Relaxed structures: WS2 on BiOI

In the stack, the two sheets are strained by up to about 3% to share a cell.

The stack (Bi16I16O16S30W15), relaxed in r2SCAN+rVV10:
93
Lattice="11.3576 0 0 0.2217 11.3555 0 0 0 26.8643" pbc="T T F"
I 1.448 1.419 7.013
I 7.127 1.419 7.013
I 4.343 4.258 7.013
I 10.022 4.258 7.013
I 1.559 7.097 7.013
I 7.238 7.097 7.013
I 4.454 9.935 7.013
I 10.133 9.935 7.013
Bi 4.288 1.419 8.865
Bi 9.967 1.419 8.864
Bi 1.504 4.258 8.865
Bi 7.182 4.257 8.864
Bi 4.398 7.096 8.864
Bi 10.077 7.096 8.865
Bi 1.615 9.936 8.864
Bi 7.293 9.935 8.865
O 2.84 0 10.066
O 5.679 0 10.091
O 8.519 0 10.064
O 0.057 2.838 10.066
O 2.895 2.838 10.092
O 5.735 2.839 10.065
O 8.575 2.839 10.092
O 0.112 5.676 10.091
O 2.952 5.677 10.065
O 5.791 5.678 10.092
O 8.63 5.676 10.065
O 0.168 8.516 10.064
O 3.007 8.516 10.092
O 5.845 8.516 10.065
O 8.685 8.516 10.091
O 0.222 11.354 10.092
Bi 1.45 1.42 11.293
Bi 7.128 1.418 11.293
Bi 4.342 4.257 11.294
Bi 10.021 4.258 11.292
Bi 1.559 7.098 11.292
Bi 7.237 7.095 11.291
Bi 4.455 9.935 11.292
Bi 10.134 9.936 11.291
I 4.284 1.423 13.147
I 9.962 1.417 13.145
I 1.51 4.252 13.144
I 7.184 4.261 13.147
I 4.401 7.097 13.147
I 10.083 7.093 13.128
I 1.611 9.93 13.145
I 7.288 9.943 13.131
S 5.112 0.416 16.733
S 8.148 1.176 16.726
S 11.201 1.938 16.73
S 2.881 2.692 16.729
S 5.921 3.445 16.729
S 8.973 4.206 16.724
S 0.649 4.968 16.737
S 3.695 5.716 16.728
S 6.744 6.479 16.723
S 9.78 7.236 16.747
S 1.47 7.988 16.724
S 4.516 8.753 16.726
S 7.559 9.501 16.745
S 10.6 10.26 16.723
S 2.291 11.025 16.731
W 0.312 0.173 18.298
W 3.357 0.931 18.303
W 6.399 1.687 18.302
W 9.443 2.444 18.297
W 1.129 3.203 18.303
W 4.17 3.958 18.302
W 7.215 4.715 18.295
W 10.257 5.473 18.308
W 1.944 6.23 18.302
W 4.987 6.986 18.296
W 8.03 7.742 18.31
W 11.076 8.502 18.303
W 2.76 9.258 18.297
W 5.804 10.014 18.307
W 8.849 10.772 18.302
S 5.108 0.423 19.875
S 8.152 1.181 19.871
S 11.194 1.936 19.87
S 2.88 2.694 19.874
S 5.925 3.452 19.871
S 8.964 4.205 19.87
S 0.654 4.966 19.876
S 3.698 5.723 19.871
S 6.736 6.475 19.87
S 9.785 7.237 19.879
S 1.471 7.994 19.871
S 4.51 8.748 19.87
S 7.558 9.508 19.878
S 10.601 10.266 19.871
S 2.285 11.021 19.87
